Relaxed point defects in NaLi2Ga4SbTe6 (P1)

Each is one defect in a periodic cell, named by the atoms that it adds and removes. Nearby atoms may have rearranged, and its site needn't be the most stable one. Unless it was free, the lattice is the bulk crystal's, which may come from another functional.

One Te vacancy (Ga16Li8Na4Sb4Te23, charge +2), relaxed in r2SCAN:
55
Lattice="0.031 9.0148 -7.3416 -8.9588 7.537 0.0307 3.9762 4.712 14.8064" pbc="T T T"
Ga -6.412 13.163 -6.271
Te -5.015 14.614 -4.545
Li -1.303 6.21 -4.134
Te -2.485 11.073 -3.546
Ga -0.057 10.19 -3.155
Te -0.01 7.756 -2.228
Li -6.43 14.365 -2.234
Te -6.578 11.794 -1.342
Na -2.558 3.55 -1.004
Na -3.652 11.33 -0.741
Te -3.659 8.346 -0.261
Te -4.896 15.557 -0.158
Ga -8.857 7.663 0.189
Ga -1.15 7.656 0.15
Te -1.107 5.173 1.011
Ga -7.655 11.692 1.062
Ga 0.615 11.424 1.188
Ga -5.005 8.11 1.988
Sb 0.245 8.976 2.025
Sb -7.541 9.145 1.976
Ga -6.158 15.59 2.172
Te -6.282 13.076 2.884
Te 1.222 13.243 2.879
Li -2.523 4.76 3.271
Li -3.788 12.354 3.531
Te -3.667 9.672 3.693
Te -4.919 17.248 3.762
Ga -1.242 8.906 4.315
Ga -2.5 16.448 4.385
Te -1.319 6.415 5.177
Te -2.451 13.975 5.208
Li 1.302 5.533 5.257
Li 0.086 13.042 5.42
Te 0.786 2.929 6.046
Te -0.116 10.442 6.101
Na -5.23 9.534 6.282
Na 2.743 9.7 6.432
Te -6.14 14.344 7.132
Te 1.565 14.42 7.243
Ga -2.423 6.907 7.459
Ga -3.597 13.801 7.615
Te -3.682 11.254 8.288
Ga -1.219 10.397 8.516
Te -4.839 18.894 8.471
Ga 1.499 6.75 9.339
Sb -2.321 15.3 9.403
Sb -1.03 7.827 9.452
Ga 0.202 14.302 9.482
Te 0.109 11.792 10.296
Li -5.093 10.981 10.624
Te 2.758 8.198 11.135
Ga -3.751 14.911 11.69
Te -3.819 12.453 12.568
Li -1.227 11.648 12.696
Te -1.421 9.037 13.458

One Te vacancy (Ga16Li8Na4Sb4Te23, charge -2), relaxed in r2SCAN:
55
Lattice="0.031 9.0148 -7.3416 -8.9588 7.537 0.0307 3.9762 4.712 14.8064" pbc="T T T"
Ga -6.424 13.136 -6.221
Te -5.098 14.475 -4.438
Li -1.333 6.285 -4.099
Te -2.515 11.088 -3.582
Ga -0.021 10.313 -3.159
Te -0.069 7.856 -2.19
Li -6.455 14.423 -2.082
Li -5.108 7.017 -1.843
Te -6.683 11.825 -1.309
Na -2.545 3.574 -0.928
Na -3.857 10.992 -0.927
Te -4.873 15.804 -0.233
Ga -8.876 7.715 0.229
Te -3.655 8.266 0.194
Ga -1.075 7.82 0.273
Te -2.213 12.703 0.895
Te -1.084 5.253 1.022
Ga 0.24 11.695 1.03
Ga -7.701 11.635 1.155
Sb -7.489 9.096 2.008
Ga -6.225 15.689 2.024
Sb 0.236 9.224 2.096
Ga -4.725 8.256 2.801
Te -6.237 13.126 2.852
Te 1.445 13.191 2.896
Li -3.595 12.473 3.195
Li -2.537 4.795 3.291
Te -4.896 17.189 3.789
Ga -1.834 9.329 4.165
Ga -2.447 16.412 4.313
Te -1.426 6.605 5.042
Li 1.136 5.57 5.134
Te -2.467 13.931 5.212
Li 0.111 12.968 5.352
Na -4.799 9.512 5.67
Te 1.192 2.907 5.91
Te -0.063 10.406 6.132
Na 2.749 9.645 6.439
Te -6.212 14.291 7.166
Te 1.511 14.401 7.229
Ga -2.333 6.243 7.459
Ga -3.664 13.701 7.595
Te -3.684 11.117 8.151
Ga -1.177 10.311 8.467
Te -4.868 18.896 8.464
Sb -1.08 7.713 9.338
Ga 1.443 6.691 9.433
Sb -2.38 15.227 9.375
Ga 0.175 14.27 9.495
Te 0.012 11.771 10.36
Li -4.936 10.905 10.583
Te 2.738 8.233 11.158
Ga -3.77 14.928 11.703
Te -3.781 12.465 12.593
Te -1.435 9.01 13.474

One Te vacancy (Ga16Li8Na4Sb4Te23, charge +1, atomic moments summing to 0.5 μB), relaxed in r2SCAN:
55
Lattice="0.031 9.0148 -7.3416 -8.9588 7.537 0.0307 3.9762 4.712 14.8064" pbc="T T T"
Te -5.051 14.664 -4.576
Li -1.343 6.221 -4.132
Te -2.488 11.155 -3.521
Ga -0.06 10.26 -3.163
Te -0.048 7.814 -2.273
Li -6.457 14.436 -2.217
Li -5.15 7.029 -1.996
Te -6.585 11.807 -1.364
Na -3.62 11.702 -0.684
Te -3.647 8.588 -0.209
Te -4.78 15.029 -0.066
Ga -1.165 7.732 0.119
Ga -8.865 7.648 0.182
Te -1.166 5.203 0.867
Ga -7.709 11.714 1.031
Ga 0.648 11.42 1.199
Sb -7.572 9.172 1.948
Ga -5.007 8.192 2.021
Sb 0.263 8.964 2.02
Ga -6.154 15.479 2.123
Te 1.286 13.244 2.879
Te -6.424 13.017 2.971
Li -2.517 4.84 3.176
Te -4.882 17.212 3.628
Li -3.93 12.284 3.698
Te -3.707 9.587 3.874
Ga -1.227 8.789 4.324
Ga -2.447 16.446 4.306
Te -1.308 6.32 5.17
Te -2.434 13.979 5.187
Li 1.277 5.514 5.388
Li 0.091 12.973 5.405
Te 0.991 2.865 6.055
Te -0.1 10.365 6.106
Na 2.797 9.726 6.295
Na -5.201 9.073 6.494
Ga -2.559 7.43 7.228
Te -6.097 14.393 7.152
Te 1.546 14.385 7.267
Ga -3.565 13.783 7.605
Te -3.641 11.218 8.208
Ga -2.461 17.877 8.531
Te -4.882 18.874 8.455
Ga -1.178 10.34 8.564
Ga 1.504 6.783 9.348
Sb -1.022 7.773 9.388
Sb -2.312 15.302 9.408
Ga 0.211 14.324 9.535
Te 0.081 11.828 10.351
Li -5.028 10.974 10.552
Te 2.776 8.212 11.15
Ga -3.746 14.91 11.693
Te -3.81 12.445 12.563
Te -1.479 9.069 13.443
Na 1.33 8.193 13.754

One Te vacancy (Ga16Li8Na4Sb4Te23, charge -1, atomic moments summing to 0.6 μB), relaxed in r2SCAN:
55
Lattice="0.031 9.0148 -7.3416 -8.9588 7.537 0.0307 3.9762 4.712 14.8064" pbc="T T T"
Ga -6.365 13.181 -6.222
Te -5.058 14.552 -4.389
Li -1.319 6.267 -4.162
Te -2.457 11.024 -3.608
Ga 0.036 10.283 -3.133
Te -0.032 7.803 -2.243
Li -5.099 7.001 -2.004
Li -6.413 14.441 -2.021
Te -6.654 11.842 -1.278
Na -3.831 10.991 -0.972
Na -2.505 3.52 -0.93
Te -4.886 15.834 -0.165
Te -3.622 8.225 0.062
Ga -1.042 7.755 0.198
Ga -8.772 7.702 0.25
Te -2.28 12.66 0.95
Te -1.071 5.222 1.038
Ga 0.18 11.702 1.093
Ga -7.662 11.653 1.182
Sb -7.383 9.115 2.059
Sb 0.172 9.185 2.062
Ga -6.234 15.731 2.109
Ga -4.565 8.234 2.615
Te -6.282 13.178 2.908
Te 1.418 13.222 2.897
Li -3.643 12.772 3.245
Li -2.546 4.703 3.277
Te -4.932 17.238 3.874
Ga -1.885 8.815 4.029
Ga -2.455 16.494 4.36
Te -1.384 6.348 5.127
Li 1.237 5.511 5.252
Li 0.098 12.953 5.329
Te -2.425 14.032 5.28
Na -4.799 9.538 5.742
Te -0.429 10.343 5.912
Te 1.183 2.854 5.99
Na 2.466 9.813 6.431
Te 1.597 14.34 7.207
Te -6.216 14.435 7.181
Ga -2.371 6.202 7.552
Ga -3.677 13.814 7.63
Te -3.782 11.223 8.188
Ga -1.309 10.3 8.387
Te -4.819 18.88 8.419
Ga 1.436 6.732 9.438
Sb -1.109 7.74 9.353
Ga 0.212 14.247 9.448
Sb -2.325 15.284 9.408
Te 0.026 11.722 10.217
Li -4.973 10.939 10.621
Te 2.757 8.248 11.164
Ga -3.748 14.965 11.721
Te -3.75 12.496 12.59
Te -1.366 9.067 13.487

One Sb vacancy (Ga16Li8Na4Sb3Te24, charge +3), relaxed in r2SCAN:
55
Lattice="0.031 9.0148 -7.3416 -8.9588 7.537 0.0307 3.9762 4.712 14.8064" pbc="T T T"
Te -4.95 14.503 -4.543
Li -1.383 6.303 -4.067
Te -2.428 11.063 -3.759
Ga -0.475 10.145 -2.445
Te 0.065 7.681 -2.157
Li -6.217 14.585 -2.099
Te -6.632 11.905 -1.435
Na -2.473 3.629 -1.076
Na -3.782 11.213 -0.996
Te -3.537 8.269 -0.314
Te -4.884 15.807 -0.098
Ga -1 7.74 0.271
Ga -7.596 12.482 0.852
Te -1.149 5.218 1.046
Te -2.318 12.772 1.023
Ga 0.079 11.788 1.246
Ga -4.177 7.796 2.095
Sb 0.244 9.222 2.076
Ga -6.177 15.825 2.174
Te -6.284 13.238 2.91
Te 1.438 13.203 2.976
Li -3.744 12.319 3.209
Li -2.394 4.779 3.439
Te -3.592 9.611 3.784
Te -4.96 17.313 3.937
Ga -2.548 16.385 4.293
Ga -1.113 8.863 4.406
Te -2.656 13.922 5.147
Li 1.199 5.404 5.185
Te -1.278 6.408 5.243
Li -0.123 13.026 5.214
Te 0.979 2.831 6.078
Te -0.015 10.479 6.123
Na -5.121 9.595 6.351
Na 2.778 9.561 6.677
Ga 3.641 13.462 7.035
Te 1.302 14.461 7.1
Te -6.262 14.186 7.153
Ga -2.365 6.285 7.645
Ga -3.696 13.771 7.564
Te -3.61 11.252 8.282
Ga -2.39 17.859 8.421
Ga -1.2 10.288 8.466
Te -4.781 19.039 8.594
Sb -2.399 15.308 9.347
Ga 1.382 6.645 9.389
Sb -1.091 7.754 9.399
Ga 0.083 14.193 9.447
Te 0.052 11.75 10.302
Li -4.935 10.956 10.588
Te 2.678 8.29 11.02
Ga -3.898 15.029 11.597
Te -3.72 12.564 12.518
Li -1.191 11.549 12.742
Te -1.398 8.953 13.393

One Sb vacancy (Ga16Li8Na4Sb3Te24, charge -3), relaxed in r2SCAN:
55
Lattice="0.031 9.0148 -7.3416 -8.9588 7.537 0.0307 3.9762 4.712 14.8064" pbc="T T T"
Te -8.405 14.941 -6.16
Ga -6.388 13.3 -6.146
Te -4.779 14.458 -4.375
Li -1.228 6.39 -4.341
Te -2.484 10.892 -3.64
Ga 0.029 10.086 -3.305
Te -0.026 7.674 -2.196
Li -6.392 14.344 -2.136
Te -6.663 11.755 -1.42
Na -3.85 10.905 -0.988
Te -3.706 8.026 -0.204
Te -4.973 15.73 -0.158
Ga -1.154 7.49 0.172
Te -1.12 4.951 0.892
Ga -7.728 11.155 0.984
Te -2.399 12.696 0.972
Ga 0.056 11.708 1.068
Sb 0.132 9.087 1.949
Ga -5.069 7.945 2.077
Ga -7.431 8.755 2.071
Ga -6.32 15.541 2.124
Te -6.437 12.969 2.794
Te 1.377 13.262 2.792
Li -2.268 4.576 3.287
Li -3.839 12.326 3.27
Te -3.68 9.588 3.725
Te -5.055 17.218 3.807
Ga -1.24 8.823 4.296
Ga -2.576 16.481 4.318
Te -2.619 13.98 5.107
Te -1.24 6.348 5.193
Li 1.375 5.432 5.29
Li -0.009 13.158 5.276
Te 0.964 2.782 5.946
Te -0.112 10.47 6.022
Na -5.142 9.578 6.334
Na 2.901 10.358 6.683
Te 2.722 7.105 7.075
Te 1.562 14.192 7.171
Ga -3.697 13.959 7.541
Ga -2.43 6.224 7.571
Te -3.694 11.374 8.221
Ga -1.256 10.374 8.424
Sb -1.178 7.787 9.327
Ga 0.137 14.285 9.262
Sb -2.378 15.378 9.339
Ga 1.4 6.818 9.36
Te 0.026 11.775 10.236
Li -4.952 11.041 10.628
Te 2.702 8.372 11.037
Ga -3.823 14.887 11.576
Li -1.48 11.665 12.592
Te -4.017 12.6 12.622
Te -1.48 9.038 13.433
Na 1.326 7.988 13.705

One Sb vacancy (Ga16Li8Na4Sb3Te24, charge +1), relaxed in r2SCAN:
55
Lattice="0.031 9.0148 -7.3416 -8.9588 7.537 0.0307 3.9762 4.712 14.8064" pbc="T T T"
Ga -6.428 13.393 -6.369
Te -8.556 14.956 -6.234
Te -4.879 14.463 -4.42
Te -2.632 11.115 -3.506
Ga -0.586 10.134 -2.397
Te -0.049 7.663 -2.17
Li -6.339 14.597 -2.109
Te -6.871 11.981 -1.506
Na -4.121 11.17 -0.765
Te -3.593 8.213 -0.182
Te -4.886 15.639 -0.109
Ga -8.692 8.65 0.223
Ga -1.03 7.518 0.288
Te -1.336 4.988 0.845
Ga -8.006 11.209 0.754
Te -2.302 12.673 1.062
Ga 0.112 11.674 1.273
Sb 0.251 9.044 2.059
Ga -6.275 15.341 2.112
Ga -4.155 7.767 2.249
Te -6.531 12.696 2.646
Te 1.489 13.214 2.901
Li -3.859 12.335 3.262
Li -2.268 4.758 3.35
Te -3.519 9.591 3.931
Te -5.049 16.95 3.857
Ga -2.55 16.312 4.282
Ga -1.023 8.808 4.449
Li 1.338 5.298 5.144
Te -2.461 13.841 5.157
Te -1.181 6.334 5.262
Li 0.179 13.072 5.352
Te 1.005 2.733 6.105
Te 0.084 10.439 6.176
Na -5.078 9.502 6.54
Na 3.042 9.883 6.838
Te -6.214 14.343 7.013
Te 1.594 14.616 7.217
Ga -3.666 13.841 7.51
Ga -2.344 6.189 7.641
Te -3.616 11.333 8.389
Ga -1.191 10.343 8.495
Sb -2.384 15.462 9.213
Ga 1.433 6.693 9.278
Sb -1.097 7.746 9.37
Ga 0.121 14.396 9.357
Te 0.08 11.901 10.243
Li 2.687 11.16 10.442
Te 2.738 8.412 10.799
Li -4.943 10.781 10.758
Ga -3.809 15.103 11.444
Te -3.889 12.761 12.537
Li -1.339 11.777 12.618
Te -1.621 9.133 13.282
Na 1.229 8.341 13.379

One Sb vacancy (Ga16Li8Na4Sb3Te24, charge -1), relaxed in r2SCAN:
55
Lattice="0.031 9.0148 -7.3416 -8.9588 7.537 0.0307 3.9762 4.712 14.8064" pbc="T T T"
Ga -6.2 13.055 -6.15
Te -4.638 14.359 -4.431
Te -2.498 10.813 -3.692
Ga -0.035 10.014 -3.337
Te -0.008 7.641 -2.153
Li -6.279 14.426 -2.17
Te -6.551 11.789 -1.46
Na -3.746 10.9 -0.98
Te -3.742 8.015 -0.324
Te -4.975 15.914 -0.199
Ga -1.202 7.673 0.179
Ga -7.621 12.442 0.726
Te -1.172 5.082 0.923
Te -2.41 12.784 0.879
Ga 0.029 11.792 0.951
Sb 0.089 9.237 1.943
Ga -4.982 7.817 1.956
Ga -6.284 15.925 2.095
Ga -7.458 7.82 2.179
Te 1.348 13.258 2.736
Te -6.36 13.326 2.813
Li -3.797 12.342 3.149
Li -2.119 4.487 3.419
Te -3.795 9.587 3.57
Te -5.006 17.384 3.89
Ga -1.349 8.891 4.257
Ga -2.563 16.468 4.335
Te -2.693 13.966 5.092
Te -1.286 6.435 5.172
Li -0.062 13.206 5.234
Li 1.3 5.519 5.297
Te 0.933 2.794 5.792
Te -0.286 10.533 5.989
Na -5.132 9.76 6.244
Na 2.677 10.425 6.66
Te 2.71 7.157 7.085
Te 1.604 13.925 7.231
Ga -3.738 13.911 7.543
Ga -2.455 6.32 7.552
Te -3.757 11.371 8.324
Ga -1.32 10.35 8.434
Te -4.393 19.205 8.765
Ga 1.376 6.801 9.341
Sb -1.187 7.788 9.337
Ga 0.141 14.069 9.29
Sb -2.333 15.204 9.385
Te 0.014 11.619 10.304
Li 2.692 10.939 10.622
Li -4.966 11.166 10.779
Te 2.672 8.249 11.13
Ga -3.88 14.775 11.592
Li -1.53 11.495 12.593
Te -3.968 12.611 12.894
Te -1.329 8.898 13.479
Na 1.464 7.733 13.846

One Sb vacancy (Ga16Li8Na4Sb3Te24, charge +2, atomic moments summing to 0.5 μB), relaxed in r2SCAN:
55
Lattice="0.031 9.0148 -7.3416 -8.9588 7.537 0.0307 3.9762 4.712 14.8064" pbc="T T T"
Ga -6.299 13.172 -6.361
Te -4.947 14.522 -4.465
Te -2.426 11.057 -3.84
Ga -0.529 10.103 -2.474
Te -0.013 7.648 -2.152
Li -6.288 14.541 -2.03
Te -6.705 11.88 -1.486
Na -3.858 11.307 -1.097
Na -2.322 3.604 -0.983
Te -3.601 8.367 -0.301
Te -4.928 15.713 0.045
Ga -1.073 7.702 0.295
Ga -7.514 13.093 0.737
Te -2.328 12.718 1.008
Te -1.129 5.248 1.125
Ga 0.07 11.723 1.24
Ga -4.172 7.798 2.096
Sb 0.266 9.167 2.08
Ga -6.148 15.74 2.393
Te 1.431 13.192 2.926
Te -6.298 13.194 3.08
Li -3.755 12.323 3.216
Li -2.395 4.785 3.441
Te -3.589 9.6 3.816
Te -4.937 17.392 4.045
Ga -2.512 16.464 4.33
Ga -1.104 8.83 4.388
Te -2.618 13.968 5.096
Li -0.133 12.954 5.165
Li 1.139 5.367 5.262
Te -1.322 6.39 5.282
Te 0.949 2.769 6.062
Te 0.047 10.425 6.107
Na -5.179 9.435 6.335
Na 2.867 9.623 6.866
Ga 3.653 13.437 6.945
Te 1.3 14.41 7.018
Te 2.674 6.686 7.103
Ga -3.707 13.783 7.483
Ga -2.391 6.254 7.688
Te -3.616 11.236 8.138
Ga -1.204 10.278 8.414
Te -4.664 19.195 8.678
Sb -2.415 15.297 9.278
Ga 1.379 6.651 9.388
Sb -1.099 7.76 9.398
Ga 0.072 14.19 9.373
Te 0.026 11.752 10.259
Li -4.934 10.955 10.455
Li 2.565 10.951 10.679
Te 2.68 8.246 11.035
Ga -3.856 15.014 11.568
Te -3.727 12.497 12.408
Li -1.176 11.568 12.746
Te -1.274 8.964 13.435

One Sb vacancy (Ga16Li8Na4Sb3Te24, charge -2, atomic moments summing to 0.6 μB), loosely relaxed in r2SCAN:
55
Lattice="0.031 9.0148 -7.3416 -8.9588 7.537 0.0307 3.9762 4.712 14.8064" pbc="T T T"
Ga -6.4 13.304 -6.244
Te -8.477 14.99 -6.119
Te -4.884 14.483 -4.42
Te -2.488 10.909 -3.611
Ga 0.034 10.102 -3.271
Te -0.045 7.673 -2.202
Li -6.402 14.357 -2.109
Te -6.666 11.764 -1.405
Na -3.852 10.911 -0.951
Te -3.715 8.023 -0.227
Te -4.966 15.733 -0.163
Ga -1.156 7.507 0.178
Te -1.136 4.98 0.925
Ga -7.727 11.213 1.005
Te -2.393 12.7 0.982
Ga 0.051 11.706 1.069
Sb 0.136 9.092 1.942
Ga -5.057 7.99 2.05
Ga -7.435 8.821 2.105
Ga -6.317 15.543 2.112
Te -6.431 12.976 2.798
Te 1.393 13.248 2.786
Li -2.328 4.594 3.29
Li -3.826 12.336 3.273
Te -3.682 9.593 3.711
Te -5.047 17.201 3.808
Ga -1.244 8.804 4.275
Ga -2.572 16.456 4.288
Te -2.568 13.969 5.119
Te -1.266 6.334 5.173
Li 1.359 5.435 5.279
Li 0.037 13.099 5.268
Te 0.965 2.789 5.951
Te -0.109 10.435 6.021
Na -5.141 9.579 6.326
Na 2.901 10.295 6.689
Te 2.733 7.089 7.066
Te 1.632 14.201 7.192
Ga -3.692 13.935 7.53
Ga -2.427 6.217 7.564
Te -3.691 11.364 8.226
Ga -1.261 10.357 8.414
Ga 1.411 6.795 9.349
Sb -1.163 7.775 9.316
Ga 0.176 14.284 9.309
Sb -2.373 15.378 9.316
Te 0.019 11.772 10.229
Li 2.701 11.075 10.511
Li -4.948 11.009 10.62
Te 2.729 8.327 11.043
Ga -3.781 14.887 11.595
Li -1.481 11.68 12.575
Te -4.047 12.582 12.636
Te -1.473 9.042 13.396
Na 1.362 8.037 13.719

One Na vacancy (Ga16Li8Na3Sb4Te24, charge -1), relaxed in r2SCAN:
55
Lattice="0.031 9.0148 -7.3416 -8.9588 7.537 0.0307 3.9762 4.712 14.8064" pbc="T T T"
Ga -6.39 13.153 -6.257
Te -5.071 14.59 -4.459
Li -1.332 6.277 -4.143
Te -2.414 11.104 -3.603
Ga 0.055 10.313 -3.048
Te -0.049 7.808 -2.234
Li -6.365 14.57 -1.985
Te -6.627 11.893 -1.336
Na -2.541 3.518 -1.004
Na -3.792 11.078 -0.958
Te -4.899 16.134 -0.203
Te -3.675 8.23 -0.137
Ga -8.827 7.696 0.185
Ga -1.092 7.736 0.204
Te -1.096 5.203 0.979
Ga 0.124 11.789 1.043
Te -2.323 12.766 0.984
Ga -7.627 11.739 1.121
Sb -7.522 9.162 1.993
Sb 0.163 9.23 2.005
Ga -6.228 15.756 2.031
Ga -4.982 8.137 2.153
Te -6.259 13.213 2.838
Te 1.42 13.215 2.883
Li -2.5 4.826 3.274
Li -3.713 12.234 3.314
Te -4.943 17.252 3.82
Te -3.83 9.535 4.055
Ga -1.317 8.826 4.287
Ga -2.502 16.412 4.3
Te -1.225 6.341 5.188
Te -2.528 13.945 5.178
Li 1.353 5.337 5.256
Li 0.047 13.029 5.28
Te -0.134 10.416 6.042
Te 1.357 2.71 6.064
Na 2.698 9.676 6.453
Te -6.176 14.34 7.18
Te 1.56 14.359 7.213
Ga -2.464 6.294 7.546
Ga -3.628 13.727 7.604
Te -3.744 11.148 8.053
Ga -1.296 10.307 8.427
Te -4.827 18.905 8.447
Sb -1.102 7.746 9.34
Ga 1.433 6.714 9.408
Sb -2.322 15.273 9.382
Ga 0.228 14.282 9.491
Te 0.03 11.753 10.252
Li -4.935 10.942 10.499
Te 2.756 8.258 11.12
Ga -3.75 14.988 11.689
Te -3.79 12.507 12.548
Li -1.202 11.626 12.734
Te -1.421 8.994 13.447

One Li vacancy (Ga16Li7Na4Sb4Te24, charge -1), relaxed in r2SCAN:
55
Lattice="0.031 9.0148 -7.3416 -8.9588 7.537 0.0307 3.9762 4.712 14.8064" pbc="T T T"
Ga -6.375 13.172 -6.264
Te -5.052 14.62 -4.48
Li -1.242 6.265 -4.122
Te -2.465 11.09 -3.579
Ga 0.001 10.297 -3.084
Te -0.021 7.824 -2.202
Li -6.397 14.448 -2.063
Te -6.592 11.829 -1.321
Na -2.529 3.517 -0.972
Na -3.714 11.142 -0.818
Te -3.702 8.195 -0.24
Te -4.899 15.844 -0.211
Ga -8.854 7.698 0.204
Ga -1.132 7.738 0.214
Te -1.076 5.21 0.989
Ga -7.602 11.769 1.15
Ga 0.022 11.785 1.155
Te -2.377 12.804 1.252
Sb -7.541 9.17 1.995
Sb 0.187 9.187 2.011
Ga -4.987 8.139 2.076
Ga -6.239 15.65 2.064
Te -6.124 13.128 2.831
Te 1.414 13.207 2.929
Li -2.501 4.8 3.255
Te -3.666 9.779 3.636
Te -4.95 17.233 3.769
Ga -1.321 8.821 4.282
Ga -2.532 16.337 4.317
Li 1.35 5.49 5.15
Te -2.699 13.858 5.107
Te -1.276 6.351 5.166
Li -0.074 13.059 5.275
Te 1.031 2.899 6.049
Te -0.172 10.427 6.055
Na -5.025 9.71 6.296
Na 2.681 9.657 6.414
Te -6.192 14.314 7.212
Te 1.531 14.351 7.212
Ga -2.384 6.206 7.586
Ga -3.596 13.842 7.57
Te -3.604 11.317 8.379
Te -4.823 18.891 8.422
Ga -1.193 10.299 8.496
Ga 1.429 6.703 9.441
Sb -1.097 7.732 9.374
Sb -2.316 15.307 9.402
Ga 0.213 14.283 9.492
Te 0.143 11.754 10.282
Li -5.001 10.933 10.658
Te 2.764 8.248 11.148
Ga -3.748 14.966 11.704
Te -3.789 12.493 12.587
Li -1.217 11.555 12.675
Te -1.422 8.935 13.432

One Ga vacancy (Ga15Li8Na4Sb4Te24, charge -3), relaxed in r2SCAN:
55
Lattice="0.031 9.0148 -7.3416 -8.9588 7.537 0.0307 3.9762 4.712 14.8064" pbc="T T T"
Ga -6.419 13.135 -6.193
Te -4.958 14.588 -4.453
Te -2.471 11.057 -3.65
Ga 0.041 10.272 -3.277
Te -0.048 7.81 -2.262
Li -6.415 14.471 -2.117
Te -6.64 11.884 -1.369
Na -3.812 11.057 -0.993
Te -3.722 8.171 -0.241
Te -4.922 15.816 -0.139
Ga -1.149 7.676 0.135
Te -1.079 5.164 0.935
Te -2.336 12.762 1
Ga -7.618 11.578 1.119
Ga 0.116 11.778 1.112
Sb -7.714 8.918 1.69
Ga -5.15 8.09 2.013
Sb 0.166 9.18 1.964
Ga -6.243 15.718 2.161
Te -6.337 13.188 2.896
Te 1.435 13.225 2.918
Li -2.44 4.758 3.231
Li -3.768 12.386 3.286
Te -3.718 9.651 3.699
Te -4.951 17.285 3.888
Ga -1.272 8.868 4.274
Ga -2.485 16.466 4.38
Te -1.269 6.388 5.173
Te -2.568 13.965 5.189
Li 1.324 5.475 5.296
Li 0.041 13.16 5.388
Te 1.044 2.853 5.987
Te -0.137 10.463 6.052
Na -5.067 9.659 6.35
Na 2.78 9.879 6.662
Te -6.189 14.423 7.219
Te 1.651 14.149 7.276
Ga -2.383 6.28 7.588
Ga -3.613 13.877 7.642
Te -3.616 11.312 8.342
Ga -1.169 10.344 8.509
Te -4.602 19.146 8.465
Sb -1.095 7.756 9.383
Ga 0.213 14.242 9.351
Sb -2.291 15.287 9.438
Ga 1.463 6.754 9.487
Te 0.115 11.735 10.326
Li 2.787 10.962 10.5
Li -4.883 11.058 10.749
Te 2.74 8.294 11.177
Ga -3.756 14.88 11.692
Li -1.423 11.609 12.641
Te -3.934 12.596 12.754
Te -1.332 8.975 13.484
Na 1.46 7.957 13.894

One Ga vacancy (Ga15Li8Na4Sb4Te24, charge -2, atomic moments summing to 0.5 μB), relaxed in r2SCAN:
55
Lattice="0.031 9.0148 -7.3416 -8.9588 7.537 0.0307 3.9762 4.712 14.8064" pbc="T T T"
Ga -6.361 13.198 -6.17
Te -4.862 14.546 -4.412
Li -1.227 6.301 -4.256
Te -2.471 11.016 -3.659
Ga -0.002 10.195 -3.234
Te -0.03 7.757 -2.222
Li -6.378 14.491 -2.098
Te -6.614 11.881 -1.4
Na -3.793 11.02 -0.985
Te -3.693 8.136 -0.228
Te -4.92 15.806 -0.129
Ga -1.133 7.635 0.174
Te -1.129 5.089 0.889
Ga -7.668 11.547 1.006
Te -2.324 12.745 0.984
Ga 0.12 11.752 1.085
Sb -7.613 8.823 1.774
Sb 0.162 9.161 1.974
Ga -5.029 8.02 2.051
Ga -6.271 15.662 2.143
Te -6.373 13.091 2.849
Te 1.43 13.234 2.871
Li -2.34 4.71 3.271
Li -3.776 12.376 3.257
Te -3.721 9.642 3.725
Te -4.991 17.242 3.875
Ga -1.266 8.855 4.293
Ga -2.523 16.45 4.369
Te -1.258 6.385 5.192
Te -2.595 13.954 5.176
Li 1.336 5.471 5.29
Li 0.018 13.161 5.339
Te 1.047 2.825 5.947
Te -0.172 10.481 6.058
Na -5.054 9.669 6.403
Na 2.79 10.066 6.689
Te 1.626 14.154 7.238
Te -6.207 14.52 7.175
Ga -2.383 6.272 7.601
Ga -3.654 13.906 7.618
Te -3.654 11.362 8.4
Ga -1.217 10.356 8.509
Te -4.522 19.344 8.596
Ga 0.191 14.25 9.315
Ga 1.448 6.771 9.439
Sb -1.115 7.77 9.388
Sb -2.313 15.325 9.404
Te 0.092 11.755 10.307
Li -4.903 11.068 10.833
Te 2.747 8.317 11.123
Ga -3.759 14.915 11.652
Li -1.399 11.628 12.641
Te -3.891 12.675 12.821
Te -1.395 9.001 13.469
Na 1.393 7.941 13.793

One interstitial Te atom (Ga16Li8Na4Sb4Te25, charge -2), loosely relaxed in r2SCAN:
57
Lattice="0.031 9.0148 -7.3416 -8.9588 7.537 0.0307 3.9762 4.712 14.8064" pbc="T T T"
Ga -8.832 16.63 -6.948
Ga -3.754 9.613 -5.137
Te -5.115 14.611 -4.53
Te -2.642 11.28 -3.417
Ga -0.198 10.299 -3.027
Li -7.246 14.502 -2.764
Te -0.962 7.905 -2.228
Li -5.166 6.938 -1.881
Te -6.821 12.044 -1.631
Na -2.498 3.387 -0.914
Na -4.016 11.738 -0.643
Te -3.98 15.184 -0.6
Te -7.27 15.626 -0.195
Te -4.202 8.706 0.013
Ga -1.705 8.041 0.426
Ga 1.057 5.595 0.482
Te -1.481 5.423 0.988
Ga 0.251 11.499 1.28
Te -1.972 12.729 1.276
Ga -5.383 15.157 1.573
Sb -7.798 9.283 2.111
Sb 0.001 9.037 2.236
Ga -5.392 8.202 2.303
Te -6.189 12.877 2.542
Te 1.627 13.096 2.97
Li -3.653 12.036 3.311
Te -4.793 17.031 3.376
Li -2.478 4.995 3.519
Ga -2.383 16.334 4.208
Te -4.123 9.498 4.26
Ga -1.541 8.952 4.382
Li 1.751 5.249 5.119
Te -0.698 6.436 5.084
Te -2.52 13.876 5.135
Li 0.104 13.054 5.31
Na 2.693 9.55 6.025
Te 1.118 2.736 6.13
Te -0.16 10.474 6.109
Na -5.181 8.998 7.072
Te -6.079 14.3 7.191
Te 1.521 14.274 7.376
Ga -1.63 6.072 7.501
Ga -3.532 13.779 7.583
Te -3.564 11.246 8.319
Te -4.867 18.706 8.306
Ga -1.096 10.358 8.542
Ga -2.406 17.802 8.521
Sb -0.848 7.738 9.373
Sb -2.307 15.234 9.426
Ga 1.583 6.584 9.463
Te 0.087 11.766 10.43
Li 2.627 10.784 10.523
Li -4.787 10.873 10.683
Te 2.767 8.13 11.192
Ga -3.775 14.843 11.7
Te -3.804 12.436 12.719
Te -1.382 8.912 13.419
